Relaxed point defects in Ba3SrRe2O9 (P-3m1)

Each is one defect in a periodic cell, named by the atoms that it adds and removes. Nearby atoms may have rearranged, and its site needn't be the most stable one. Unless it was free, the lattice is the bulk crystal's, which may come from another functional.

One O vacancy (Ba12O35Re8Sr4, net moment 0.2 μB), relaxed in r2SCAN:
59
Lattice="5.9573 0.0604 -7.3604 0 0.1207 -14.7207 0 10.1236 -0.0842" pbc="T T T"
O 4.594 6.159 -19.861
O 4.322 1.129 -19.839
Sr 2.999 5.137 -18.449
O 4.627 3.795 -17.258
Ba 2.826 1.743 -17.206
O 4.344 9.36 -17.022
O 3.1 6.962 -16.927
Re 2.973 8.546 -15.897
O 4.528 2.431 -14.911
O 1.505 2.615 -14.784
Ba 2.998 5.166 -14.784
O 1.484 7.693 -14.79
Ba 0 10.216 -14.777
O 2.894 10.192 -14.82
O 0 5.172 -14.737
O 4.404 7.797 -14.66
Re 2.987 1.741 -13.675
Re 0 6.88 -13.633
O 3.13 3.345 -12.699
O 4.635 6.001 -12.556
O 4.337 0.96 -12.535
O 1.635 1.068 -12.479
Ba 0 3.51 -12.461
O 1.364 6.098 -12.501
O 0 8.463 -12.537
Ba 2.915 8.524 -12.358
Sr 2.958 5.077 -11.089
Sr 0 0.242 -10.971
O 1.33 3.734 -9.897
Ba 0 6.965 -9.932
Ba 3.131 1.683 -9.846
O 4.32 9.176 -9.736
O 1.614 9.299 -9.661
O 4.591 4.221 -9.614
O 2.857 6.902 -9.567
Re 0 3.012 -8.769
Re 2.985 8.486 -8.537
O 1.43 2.371 -7.551
O 0 5.596 -7.626
O 3.063 10.131 -7.459
O 4.453 2.555 -7.423
Ba 2.96 5.106 -7.423
O 4.473 7.633 -7.43
Ba 0 10.047 -7.396
O 1.554 7.737 -7.3
Re 2.971 1.681 -6.315
Re 0 6.775 -6.251
O 2.827 3.285 -5.339
O 1.62 0.899 -5.174
O 1.322 5.94 -5.196
O 0 8.307 -5.231
Ba 0 3.316 -5.074
Ba 3.042 8.464 -4.998
Sr 0 10.105 -3.77
Ba 0 6.702 -2.386
O 1.637 9.116 -2.376
O 0 1.824 -2.269
O 1.366 4.161 -2.254
Re 0 3.364 -1.155
